Relaxed structures from a DFT study of an O vacancy in a stack of monoclinic HfO2(010) between TiN(001) electrodes

They can include metastable forms and reference structures, such as a clean host or a free molecule. Learned potentials proposed many of the starting structures, and made any amorphous part.

A periodic cell (Hf56N60O111Ti60), relaxed in r2SCAN:
287
Lattice="10.59 0 0 3.6134 10.0883 0 0.1023 0.1834 29.9502" pbc="T T T"
Ti 3.292 1.367 0.034
N 10.064 4.464 0.002
Ti 8.029 4.884 0.038
N 5.961 5.288 0.036
Ti 3.894 5.785 0.012
N 12.42 6.141 0.033
Ti 10.396 6.563 0.003
Ti 6.288 7.39 0.039
Ti 8.652 9.084 0.019
N 6.577 9.462 0.02
N 9.411 0.232 0.074
Ti 7.375 0.647 0.06
N 5.307 1.074 0.076
Ti 9.702 2.347 0.081
Ti 5.706 3.164 0.067
Ti 1.479 4.1 0.075
N 10.71 8.652 0.075
Ti 4.471 9.827 0.075
Ti 12.692 8.236 0.165
N 7.376 0.667 2.147
N 3.265 1.493 2.094
Ti 1.21 1.912 2.1
N 9.745 2.356 2.126
Ti 7.695 2.78 2.133
N 5.639 3.184 2.118
Ti 3.581 3.615 2.078
N 1.523 4.019 2.12
Ti 10.067 4.466 2.122
N 8.007 4.873 2.114
Ti 5.954 5.291 2.123
N 3.896 5.704 2.107
Ti 12.421 6.11 2.148
N 10.371 6.552 2.136
Ti 8.318 6.968 2.123
N 6.27 7.376 2.113
Ti 4.222 7.789 2.092
N 12.736 8.229 2.136
N 8.622 9.064 2.138
Ti 6.583 9.472 2.132
N 4.511 9.9 2.122
Ti 9.427 0.264 2.163
Ti 5.314 1.07 2.162
Ti 10.657 8.645 2.176
N 9.431 0.245 4.243
N 5.321 1.086 4.248
Ti 3.263 1.507 4.22
N 1.212 1.921 4.208
Ti 9.746 2.35 4.229
N 7.689 2.771 4.243
Ti 5.631 3.197 4.21
N 3.58 3.6 4.221
Ti 1.524 4.029 4.222
N 5.948 5.281 4.239
Ti 3.898 5.696 4.248
N 4.205 7.801 4.217
N 6.569 9.484 4.242
Ti 4.511 9.899 4.221
Ti 7.381 0.67 4.27
N 10.058 4.45 4.255
Ti 8.005 4.871 4.255
N 12.428 6.126 4.255
Ti 10.366 6.549 4.286
N 8.316 6.966 4.257
Ti 6.26 7.375 4.25
Ti 12.736 8.228 4.256
N 10.679 8.655 4.276
Ti 8.63 9.055 4.268
Ti 9.446 0.253 6.334
Ti 5.321 1.108 6.333
N 3.265 1.501 6.33
Ti 1.224 1.937 6.297
N 9.744 2.347 6.335
Ti 7.67 2.78 6.348
Ti 3.578 3.588 6.344
N 1.527 4.024 6.345
N 3.889 5.696 6.349
N 6.257 7.373 6.344
Ti 4.208 7.794 6.33
N 12.741 8.234 6.345
N 4.516 9.906 6.323
N 7.382 0.675 6.374
N 5.624 3.188 6.39
Ti 10.058 4.445 6.403
N 7.994 4.863 6.367
Ti 5.938 5.264 6.359
Ti 12.424 6.122 6.377
N 10.373 6.549 6.367
Ti 8.322 6.958 6.405
Ti 10.67 8.656 6.403
N 8.626 9.079 6.362
Ti 6.573 9.482 6.364
Ti 7.389 0.793 8.429
Ti 3.248 1.519 8.4
N 1.221 1.928 8.371
Ti 9.794 2.283 8.389
Ti 1.549 3.979 8.4
Ti 7.924 4.765 8.42
Ti 3.899 5.688 8.411
Ti 10.417 6.533 8.394
Ti 6.185 7.353 8.39
N 4.205 7.803 8.411
Ti 12.82 8.286 8.384
Ti 8.61 9.175 8.381
Ti 4.508 9.925 8.379
N 9.46 0.252 8.488
N 5.324 1.095 8.465
N 7.669 2.775 8.465
N 3.542 3.582 8.475
N 6.568 9.46 8.543
Ti 5.568 3.146 8.621
N 10.048 4.436 8.591
N 5.93 5.265 8.57
N 12.435 6.161 8.564
N 8.343 6.962 8.554
N 10.665 8.683 8.563
O 3.193 1.335 10.452
O 9.928 2.257 10.486
O 3.841 5.63 10.507
O 6.376 7.319 10.509
O 4.506 9.889 10.465
O 7.711 0.644 10.554
O 5.229 3.346 10.632
O 12.097 4.241 10.609
O 7.975 4.924 10.6
O 12.646 8.351 10.572
O 10.438 6.575 10.692
Hf 8.333 6.905 10.699
O 8.577 8.988 10.722
Hf 10.644 8.955 10.716
Hf 10.002 4.159 10.774
Hf 6.415 9.497 10.764
Hf 12.621 6.307 10.869
Hf 9.698 0.339 11.165
Hf 5.711 5.24 11.266
Hf 3.216 3.062 11.373
O 5.253 6.674 12.61
O 1.676 2.69 12.719
O 9.698 4.211 12.808
O 4.119 4.28 12.836
O 10.983 9.012 12.796
O 6.285 9.345 12.831
O 9.319 1.399 12.926
O 4.184 1.724 12.887
O 6.75 4.294 12.897
O 12.566 6.167 12.864
O 8.516 6.828 12.861
O 3.333 9.119 12.866
Hf 4.804 8.071 13.791
Hf 10.722 2.734 13.86
Hf 5.435 3.034 13.875
Hf 9.891 7.839 13.998
Hf 8.232 5.035 14.129
Hf 3.739 0.293 14.258
Hf 2.885 5.187 14.309
Hf 12.69 9.974 14.295
O 5.558 1.198 14.886
O 9.973 6.129 14.931
O 10.746 1.046 14.992
O 4.475 6.277 15.02
O 1.49 3.82 15.238
O 8.58 8.855 15.158
O 4.2 3.734 15.399
O 9.424 3.725 15.377
O 6.821 3.778 15.353
O 11.238 8.755 15.384
O 5.976 8.885 15.358
O 3.314 8.732 15.476
O 7.284 6.268 15.589
O 8.166 1.154 15.718
O 2.81 1.26 15.688
O 12.562 6.216 15.82
Hf 6.453 0.163 16.396
Hf 10.871 5.126 16.441
Hf 5.58 5.21 16.381
Hf 4.716 10.172 16.482
Hf 8.157 2.893 16.847
Hf 7.306 7.932 16.812
Hf 2.861 2.931 16.88
Hf 12.609 7.916 16.922
O 1.136 1.863 17.52
O 6.425 1.85 17.52
O 5.617 6.915 17.514
O 10.851 6.873 17.547
O 8.739 9.313 17.784
O 4.295 4.314 17.887
O 9.581 4.273 17.898
O 1.647 4.293 17.968
O 6.937 4.306 17.964
O 3.454 9.336 17.952
O 6.114 9.341 17.973
O 11.382 9.339 17.995
O 3.783 1.862 18.324
O 8.22 6.885 18.316
O 9.058 1.84 18.356
O 2.942 6.889 18.393
Hf 5.529 2.933 19.01
Hf 10.797 2.899 19.024
Hf 4.683 7.94 19.042
Hf 9.944 7.95 18.999
Hf 3.769 0.125 19.434
Hf 8.219 5.144 19.446
Hf 2.947 5.148 19.467
Hf 12.66 10.203 19.465
O 5.518 1.178 20.096
O 10.794 1.17 20.103
O 4.688 6.193 20.098
O 9.954 6.217 20.113
O 1.517 3.77 20.468
O 6.816 3.759 20.48
O 5.942 8.835 20.475
O 8.588 8.83 20.54
O 11.232 8.81 20.493
O 4.173 3.768 20.581
O 9.448 3.756 20.558
O 3.305 8.815 20.578
O 2.874 1.167 20.919
O 7.294 6.219 20.903
O 8.149 1.166 20.974
O 12.64 6.212 20.959
Hf 6.405 0.139 21.61
Hf 1.106 0.166 21.605
Hf 5.602 5.163 21.618
Hf 10.883 5.162 21.576
Hf 7.287 7.936 22.009
Hf 12.618 7.951 22.038
Hf 2.891 2.868 22.058
Hf 8.209 2.883 22.101
O 1.147 1.891 22.687
O 10.914 6.85 22.748
O 5.544 6.913 22.695
O 6.448 1.816 22.823
O 9.6 4.37 23.028
O 1.744 4.286 23.107
O 4.31 4.302 23.12
O 6.932 4.269 23.111
O 11.377 9.32 23.087
O 3.424 9.432 23.074
O 6.106 9.366 23.099
O 8.707 9.365 23.094
O 8.231 6.877 23.442
O 9.258 1.867 23.541
O 3.727 1.85 23.621
O 2.926 7.004 23.624
Hf 10.888 3.077 24.215
Hf 9.92 7.921 24.165
Hf 4.685 8.143 24.209
Hf 5.46 2.916 24.278
Hf 2.999 5.244 24.564
Hf 8.175 5.16 24.602
Hf 12.56 10.159 24.594
Hf 7.315 10.099 24.656
O 5.198 1.261 25.537
O 11.864 4.828 25.473
O 11.164 8.9 25.55
O 0.975 1.898 25.634
O 9.384 3.79 25.631
O 6.809 3.911 25.608
O 9.62 6.367 25.58
O 4.739 6.591 25.551
O 8.534 8.732 25.601
O 4.153 3.994 25.734
O 5.79 9.112 25.653
O 7.979 1.366 25.785
Hf 10.008 10.157 26.629
Hf 6.032 5.422 26.909
Hf 10.533 4.862 27.056
Hf 7.915 2.865 27.236
Hf 8.505 7.266 27.24
Hf 4.592 8.097 27.318
Hf 1.159 1.817 27.626
O 8.133 5.062 27.738
O 3.186 1.806 27.808
Hf 3.72 3.735 27.785
O 6.456 7.342 27.764
O 9.883 2.797 27.889
O 5.838 3.511 27.897
O 1.646 4.032 27.889
O 4.133 5.908 27.871
O 10.389 6.649 27.937
O 4.459 9.985 27.93
O 8.92 9.152 27.989
O 7.323 1.08 28.069
N 4.284 7.985 29.755
N 1.287 2.058 29.896
N 7.808 2.971 29.905
N 3.689 3.782 29.899
N 8.422 7.15 29.887

A periodic cell (Hf56N60O111Ti60), relaxed in r2SCAN:
287
Lattice="10.59 0 0 3.6134 10.0883 0 0.1023 0.1834 29.9502" pbc="T T T"
Ti 3.291 1.371 0.029
Ti 8.023 4.888 0.028
N 5.954 5.291 0.023
Ti 3.888 5.797 -0.002
N 12.415 6.144 0.025
Ti 6.272 7.396 0.026
Ti 8.645 9.084 0.013
N 6.572 9.465 0.017
N 9.411 0.232 0.067
Ti 7.371 0.646 0.053
N 5.306 1.075 0.066
Ti 9.695 2.35 0.074
Ti 5.703 3.164 0.059
Ti 1.474 4.104 0.069
N 10.706 8.652 0.067
Ti 4.472 9.821 0.069
Ti 12.694 8.236 0.166
N 7.374 0.667 2.14
N 3.263 1.495 2.088
Ti 1.207 1.915 2.094
N 9.742 2.357 2.12
Ti 7.692 2.781 2.125
N 5.636 3.186 2.11
Ti 3.578 3.617 2.07
N 1.52 4.021 2.114
Ti 10.063 4.468 2.114
N 8.002 4.874 2.105
Ti 5.949 5.294 2.112
N 3.892 5.705 2.098
Ti 12.416 6.109 2.142
N 10.367 6.553 2.128
Ti 8.313 6.969 2.114
N 6.266 7.377 2.103
Ti 4.22 7.789 2.097
N 12.733 8.23 2.134
N 8.619 9.065 2.131
Ti 6.581 9.473 2.128
N 4.509 9.9 2.116
Ti 9.424 0.266 2.155
Ti 5.312 1.071 2.154
Ti 10.653 8.646 2.168
N 9.43 0.245 4.237
N 5.319 1.086 4.241
Ti 3.262 1.508 4.213
N 1.21 1.922 4.201
Ti 9.744 2.35 4.222
N 7.687 2.771 4.235
Ti 5.63 3.199 4.202
N 3.578 3.601 4.214
Ti 1.522 4.03 4.215
N 10.056 4.45 4.247
Ti 8.002 4.872 4.247
N 5.946 5.282 4.231
Ti 3.896 5.695 4.242
N 12.426 6.126 4.249
N 8.314 6.967 4.25
Ti 6.258 7.374 4.243
N 4.203 7.801 4.214
N 6.567 9.485 4.237
Ti 4.509 9.901 4.216
Ti 7.38 0.67 4.263
Ti 10.363 6.55 4.279
Ti 12.733 8.229 4.25
N 10.677 8.655 4.269
Ti 8.628 9.054 4.261
Ti 9.445 0.253 6.329
Ti 5.321 1.108 6.326
N 3.265 1.501 6.323
Ti 1.223 1.937 6.29
N 9.743 2.347 6.328
Ti 7.669 2.78 6.341
Ti 3.578 3.587 6.337
N 1.526 4.024 6.338
N 3.889 5.695 6.343
N 6.257 7.372 6.338
Ti 4.208 7.793 6.323
N 12.741 8.234 6.339
N 4.515 9.906 6.317
N 7.381 0.674 6.368
N 5.624 3.187 6.383
Ti 10.057 4.445 6.396
N 7.994 4.862 6.359
Ti 5.938 5.264 6.354
Ti 12.423 6.121 6.371
N 10.373 6.548 6.36
Ti 8.321 6.958 6.399
Ti 10.668 8.655 6.397
N 8.625 9.079 6.355
Ti 6.573 9.482 6.358
Ti 7.391 0.791 8.423
Ti 3.248 1.519 8.393
N 1.221 1.927 8.365
Ti 9.794 2.282 8.382
Ti 1.549 3.977 8.393
Ti 7.924 4.764 8.413
Ti 3.9 5.686 8.405
Ti 10.418 6.532 8.387
Ti 6.185 7.351 8.384
N 4.206 7.801 8.404
Ti 12.821 8.285 8.378
Ti 8.611 9.174 8.374
Ti 4.509 9.924 8.372
N 9.46 0.25 8.483
N 5.324 1.093 8.457
N 7.669 2.774 8.458
N 3.543 3.581 8.47
N 8.344 6.96 8.548
N 6.569 9.458 8.536
Ti 5.569 3.144 8.611
N 10.049 4.435 8.584
N 5.931 5.264 8.565
N 12.436 6.159 8.559
N 10.666 8.682 8.557
O 3.194 1.335 10.445
O 7.713 0.642 10.549
O 9.928 2.254 10.481
O 3.845 5.623 10.505
O 6.378 7.318 10.502
O 4.509 9.887 10.46
O 5.235 3.339 10.623
O 12.099 4.237 10.602
O 7.976 4.922 10.595
O 12.649 8.347 10.566
O 10.441 6.572 10.687
Hf 8.335 6.904 10.691
O 8.58 8.987 10.718
Hf 10.646 8.952 10.709
Hf 10.004 4.156 10.766
Hf 6.419 9.496 10.756
Hf 12.624 6.303 10.863
Hf 9.701 0.335 11.156
Hf 5.72 5.231 11.257
Hf 3.222 3.062 11.362
O 5.274 6.66 12.608
O 1.69 2.689 12.714
O 9.708 4.2 12.802
O 4.131 4.271 12.83
O 10.993 9.005 12.79
O 6.292 9.337 12.824
O 9.332 1.388 12.921
O 4.195 1.712 12.879
O 6.762 4.279 12.888
O 12.575 6.158 12.86
O 8.527 6.818 12.856
O 3.343 9.103 12.861
Hf 4.818 8.06 13.784
Hf 10.734 2.723 13.852
Hf 5.446 3.021 13.864
Hf 9.907 7.825 13.989
Hf 8.243 5.024 14.118
Hf 3.752 0.281 14.248
Hf 2.896 5.174 14.301
Hf 12.705 9.96 14.288
O 5.571 1.185 14.878
O 9.987 6.117 14.926
O 10.763 1.034 14.984
O 4.487 6.264 15.015
O 1.503 3.807 15.233
O 8.595 8.842 15.15
O 6.832 3.765 15.345
O 4.213 3.72 15.392
O 9.436 3.713 15.368
O 11.254 8.74 15.378
O 5.99 8.87 15.351
O 3.329 8.722 15.476
O 7.296 6.253 15.583
O 8.179 1.141 15.709
O 2.825 1.245 15.681
O 12.577 6.203 15.817
Hf 6.468 0.148 16.385
Hf 10.886 5.112 16.434
Hf 5.593 5.194 16.372
Hf 4.732 10.159 16.475
Hf 8.17 2.881 16.836
Hf 7.324 7.918 16.803
Hf 2.876 2.916 16.873
Hf 12.624 7.902 16.919
O 1.152 1.849 17.513
O 6.44 1.834 17.512
O 5.633 6.899 17.511
O 10.869 6.858 17.542
O 8.758 9.297 17.776
O 4.312 4.298 17.881
O 9.597 4.26 17.89
O 1.664 4.279 17.962
O 6.952 4.29 17.957
O 3.473 9.32 17.956
O 6.133 9.326 17.961
O 11.4 9.325 17.988
O 3.801 1.845 18.318
O 9.07 1.828 18.345
O 8.238 6.869 18.307
O 2.955 6.878 18.397
Hf 5.546 2.914 19.002
Hf 10.813 2.885 19.018
Hf 4.704 7.919 19.03
Hf 9.962 7.934 18.993
Hf 8.24 5.125 19.436
Hf 7.4 10.195 19.425
Hf 2.962 5.128 19.462
Hf 12.675 10.199 19.456
O 5.537 1.159 20.096
O 10.804 1.161 20.092
O 4.701 6.18 20.1
O 9.971 6.203 20.11
O 1.531 3.748 20.462
O 6.833 3.739 20.474
O 5.961 8.809 20.458
O 8.607 8.813 20.529
O 11.248 8.801 20.488
O 4.189 3.746 20.573
O 9.464 3.741 20.554
O 3.322 8.834 20.611
O 2.892 1.138 20.913
O 7.311 6.199 20.889
O 8.164 1.158 20.963
O 12.658 6.184 20.953
Hf 1.119 0.132 21.59
Hf 5.621 5.133 21.605
Hf 10.9 5.146 21.576
Hf 10.047 10.215 21.604
Hf 2.9 2.841 22.049
Hf 7.318 7.913 21.989
Hf 12.644 7.935 22.023
Hf 8.233 2.859 22.106
O 1.162 1.851 22.688
O 5.586 6.882 22.693
O 6.475 1.793 22.828
O 10.928 6.829 22.753
O 9.613 4.339 23.026
O 6.95 4.247 23.101
O 1.754 4.256 23.101
O 4.326 4.285 23.11
O 6.116 9.347 23.067
O 8.745 9.342 23.083
O 11.462 9.319 23.104
O 8.252 6.863 23.43
O 9.296 1.812 23.527
O 3.749 1.828 23.599
O 2.956 6.992 23.585
Hf 4.705 8.127 24.117
Hf 10.897 3.049 24.207
Hf 9.947 7.899 24.169
Hf 5.47 2.898 24.273
Hf 3.019 5.233 24.553
Hf 8.174 5.152 24.596
Hf 7.343 10.071 24.632
Hf 12.602 10.128 24.651
O 5.185 1.25 25.535
O 11.878 4.833 25.467
O 4.689 6.57 25.525
O 0.949 1.877 25.646
O 9.382 3.78 25.62
O 6.798 3.919 25.603
O 9.618 6.353 25.578
O 8.555 8.717 25.592
O 3.314 8.914 25.622
O 11.142 8.891 25.567
O 5.865 9.058 25.609
O 4.148 3.969 25.722
O 7.949 1.37 25.756
Hf 9.993 10.154 26.631
Hf 6.019 5.431 26.909
Hf 10.532 4.864 27.04
Hf 7.907 2.866 27.226
Hf 8.487 7.267 27.236
Hf 4.572 8.138 27.18
Hf 1.161 1.826 27.637
O 8.119 5.066 27.728
O 6.425 7.361 27.745
O 3.186 1.813 27.808
Hf 3.715 3.742 27.779
O 9.875 2.8 27.882
O 5.834 3.512 27.889
O 1.64 4.035 27.884
O 4.119 5.921 27.852
O 10.379 6.649 27.928
O 4.483 9.983 27.925
O 8.898 9.154 27.985
O 7.338 1.074 28.057
N 4.277 7.989 29.772
N 1.284 2.061 29.893
N 7.804 2.972 29.897
N 3.685 3.786 29.891
N 10.161 4.65 29.946
Ti 10.494 6.75 29.945
N 8.414 7.152 29.874

A periodic cell (Hf56N60O111Ti60), relaxed in HSE06:
287
Lattice="10.59 0 0 3.6134 10.0883 0 0.1023 0.1834 29.9502" pbc="T T T"
N 10.055 4.473 0.015
Ti 3.902 5.825 0.024
N 12.411 6.147 0.05
Ti 10.382 6.565 0.012
Ti 8.651 9.078 0.043
N 6.571 9.471 0.043
N 9.408 0.229 0.096
Ti 7.366 0.646 0.072
N 5.296 1.073 0.092
Ti 3.296 1.35 0.056
Ti 9.672 2.35 0.113
Ti 5.717 3.174 0.097
Ti 12.055 4.126 0.107
Ti 8.029 4.893 0.064
N 5.95 5.295 0.061
Ti 6.268 7.393 0.069
N 10.705 8.649 0.098
Ti 4.466 9.798 0.1
Ti 12.688 8.234 0.21
N 7.372 0.666 2.146
N 3.262 1.494 2.092
Ti 1.213 1.92 2.113
N 9.742 2.358 2.132
Ti 7.688 2.784 2.132
N 5.632 3.187 2.119
Ti 3.572 3.626 2.082
N 1.518 4.018 2.128
Ti 10.068 4.472 2.119
N 8 4.875 2.121
Ti 5.949 5.293 2.136
N 3.892 5.704 2.11
N 10.367 6.553 2.139
Ti 8.31 6.972 2.136
N 6.268 7.374 2.126
Ti 4.226 7.787 2.097
N 8.615 9.065 2.143
N 4.505 9.903 2.129
Ti 9.416 0.272 2.176
Ti 5.306 1.066 2.178
Ti 12.41 6.098 2.159
N 12.728 8.232 2.155
Ti 10.637 8.639 2.187
Ti 6.59 9.467 2.152
N 9.428 0.244 4.232
N 5.319 1.084 4.238
Ti 3.252 1.514 4.216
N 1.209 1.92 4.199
Ti 9.743 2.346 4.21
N 7.688 2.768 4.236
Ti 5.638 3.211 4.184
N 3.579 3.598 4.209
Ti 1.515 4.037 4.195
N 10.056 4.448 4.248
N 5.945 5.28 4.228
N 12.426 6.125 4.247
N 4.201 7.799 4.22
N 6.565 9.486 4.235
Ti 4.488 9.89 4.221
Ti 7.4 0.677 4.279
Ti 8.006 4.864 4.259
Ti 3.897 5.698 4.258
Ti 10.364 6.541 4.303
N 8.313 6.964 4.251
Ti 6.247 7.36 4.251
Ti 12.736 8.23 4.254
N 10.676 8.656 4.266
Ti 8.634 9.041 4.258
Ti 9.444 0.251 6.308
Ti 5.316 1.107 6.293
N 3.263 1.498 6.31
Ti 1.234 1.947 6.26
N 9.745 2.344 6.313
Ti 7.664 2.779 6.33
Ti 3.577 3.587 6.313
N 1.529 4.017 6.321
N 7.994 4.859 6.344
Ti 5.941 5.261 6.335
N 3.887 5.694 6.329
N 10.371 6.546 6.34
N 6.257 7.365 6.324
Ti 4.211 7.78 6.315
N 12.739 8.231 6.325
N 8.626 9.077 6.336
Ti 6.591 9.472 6.341
N 4.519 9.903 6.304
N 7.382 0.667 6.354
N 5.623 3.186 6.369
Ti 10.064 4.449 6.396
Ti 12.411 6.111 6.356
Ti 8.326 6.954 6.385
Ti 10.648 8.645 6.386
N 1.225 1.93 8.336
Ti 10.424 6.521 8.347
Ti 6.168 7.352 8.349
Ti 12.848 8.3 8.343
Ti 8.607 9.187 8.342
Ti 4.508 9.929 8.337
Ti 7.396 0.804 8.38
N 5.327 1.082 8.427
Ti 3.251 1.528 8.362
Ti 9.81 2.257 8.351
N 7.671 2.768 8.438
N 3.537 3.578 8.441
Ti 1.555 3.951 8.366
Ti 7.905 4.734 8.377
Ti 3.909 5.663 8.368
N 4.205 7.797 8.388
N 9.46 0.245 8.457
N 5.931 5.261 8.534
N 12.434 6.155 8.531
N 8.351 6.955 8.52
N 10.664 8.673 8.525
N 6.572 9.453 8.512
Ti 5.554 3.143 8.592
N 10.05 4.426 8.562
O 3.192 1.333 10.415
O 9.928 2.245 10.446
O 4.511 9.885 10.425
O 7.722 0.629 10.515
O 3.849 5.626 10.47
O 6.381 7.312 10.472
O 12.646 8.341 10.535
O 5.224 3.344 10.591
O 12.102 4.225 10.57
O 7.978 4.917 10.566
Hf 8.336 6.894 10.643
Hf 10.003 4.146 10.732
O 10.44 6.566 10.651
Hf 10.648 8.945 10.668
O 8.578 8.975 10.675
Hf 6.42 9.491 10.725
Hf 12.625 6.293 10.822
Hf 9.704 0.328 11.129
Hf 5.709 5.232 11.242
Hf 3.222 3.047 11.36
O 5.279 6.665 12.591
O 1.692 2.71 12.714
O 9.701 4.191 12.78
O 4.136 4.27 12.813
O 12.583 6.134 12.821
O 8.539 6.814 12.835
O 10.969 8.988 12.754
O 6.298 9.343 12.806
O 9.355 1.381 12.9
O 4.197 1.717 12.87
O 6.758 4.274 12.876
O 3.342 9.097 12.854
Hf 10.731 2.733 13.843
Hf 4.825 8.06 13.769
Hf 5.443 3.028 13.862
Hf 9.904 7.828 13.974
Hf 8.243 5.033 14.095
Hf 3.746 0.286 14.241
Hf 2.892 5.177 14.282
Hf 12.721 9.974 14.282
O 5.553 1.195 14.881
O 9.974 6.122 14.92
O 10.752 1.048 14.987
O 4.48 6.271 15
O 8.594 8.851 15.137
O 1.498 3.817 15.231
O 6.825 3.779 15.339
O 5.991 8.883 15.34
O 4.204 3.736 15.382
O 9.43 3.723 15.354
O 11.257 8.756 15.359
O 3.333 8.739 15.473
O 7.285 6.261 15.571
O 8.165 1.153 15.692
O 2.814 1.253 15.672
O 12.566 6.213 15.794
Hf 6.47 0.155 16.378
Hf 10.884 5.122 16.425
Hf 5.59 5.205 16.363
Hf 4.734 10.167 16.473
Hf 8.166 2.886 16.828
Hf 7.323 7.92 16.796
Hf 2.874 2.919 16.869
Hf 12.624 7.904 16.909
O 6.45 1.835 17.515
O 1.161 1.851 17.521
O 5.637 6.903 17.509
O 10.877 6.862 17.54
O 8.76 9.294 17.771
O 4.312 4.295 17.879
O 9.597 4.259 17.883
O 1.663 4.278 17.959
O 6.951 4.287 17.955
O 3.476 9.319 17.955
O 6.134 9.323 17.957
O 11.403 9.322 17.98
O 3.809 1.847 18.311
O 9.079 1.832 18.334
O 8.245 6.871 18.299
O 2.964 6.878 18.384
Hf 5.544 2.914 19.001
Hf 10.809 2.889 19.017
Hf 4.701 7.92 19.03
Hf 9.96 7.936 18.991
Hf 8.239 5.131 19.433
Hf 7.4 10.203 19.424
Hf 9.062 0.119 19.452
Hf 2.961 5.135 19.461
O 5.527 1.165 20.103
O 10.793 1.169 20.099
O 4.69 6.186 20.108
O 9.961 6.208 20.114
O 6.828 3.75 20.477
O 1.526 3.76 20.467
O 5.958 8.819 20.459
O 8.604 8.823 20.529
O 11.245 8.815 20.486
O 4.184 3.757 20.577
O 9.459 3.752 20.553
O 3.317 8.844 20.607
O 2.882 1.146 20.909
O 7.301 6.203 20.885
O 12.644 6.191 20.946
O 8.158 1.165 20.963
Hf 1.119 0.138 21.59
Hf 6.436 0.134 21.608
Hf 5.621 5.135 21.609
Hf 10.896 5.152 21.581
Hf 7.317 7.911 21.991
Hf 12.64 7.936 22.023
Hf 2.895 2.843 22.056
Hf 8.232 2.861 22.114
O 1.169 1.847 22.704
O 5.596 6.882 22.702
O 6.484 1.796 22.839
O 10.935 6.832 22.76
O 9.616 4.327 23.029
O 6.95 4.246 23.113
O 1.753 4.252 23.118
O 4.326 4.28 23.119
O 6.118 9.343 23.069
O 8.746 9.337 23.088
O 11.458 9.315 23.108
O 8.262 6.862 23.432
O 9.296 1.813 23.545
O 3.76 1.828 23.602
O 2.966 6.989 23.579
Hf 4.702 8.128 24.117
Hf 10.895 3.045 24.224
Hf 9.945 7.899 24.178
Hf 5.47 2.901 24.288
Hf 3.023 5.238 24.566
Hf 8.173 5.159 24.614
Hf 7.353 10.07 24.628
Hf 12.592 10.13 24.662
O 5.188 1.247 25.542
O 11.892 4.855 25.493
O 4.67 6.591 25.546
O 9.39 3.793 25.636
O 6.809 3.907 25.622
O 9.615 6.36 25.594
O 8.562 8.726 25.605
O 3.322 8.931 25.62
O 11.137 8.899 25.573
O 5.869 9.059 25.611
O 0.958 1.916 25.686
O 4.164 3.99 25.744
O 7.961 1.359 25.797
Hf 9.991 10.153 26.65
Hf 6.017 5.427 26.916
Hf 10.539 4.865 27.056
Hf 4.597 8.159 27.174
Hf 7.907 2.871 27.259
Hf 8.483 7.264 27.251
Hf 1.158 1.837 27.684
Hf 3.712 3.754 27.819
O 8.11 5.067 27.751
O 6.424 7.359 27.762
O 3.183 1.825 27.859
O 9.872 2.809 27.911
O 5.83 3.527 27.917
O 1.637 4.038 27.916
O 4.132 5.921 27.882
O 10.368 6.645 27.955
O 8.906 9.144 28.009
O 4.486 9.984 27.953
O 7.322 1.079 28.087
N 4.272 7.992 29.805
N 1.28 2.06 29.924
N 7.801 2.972 29.914
N 3.682 3.792 29.92
N 8.415 7.15 29.908
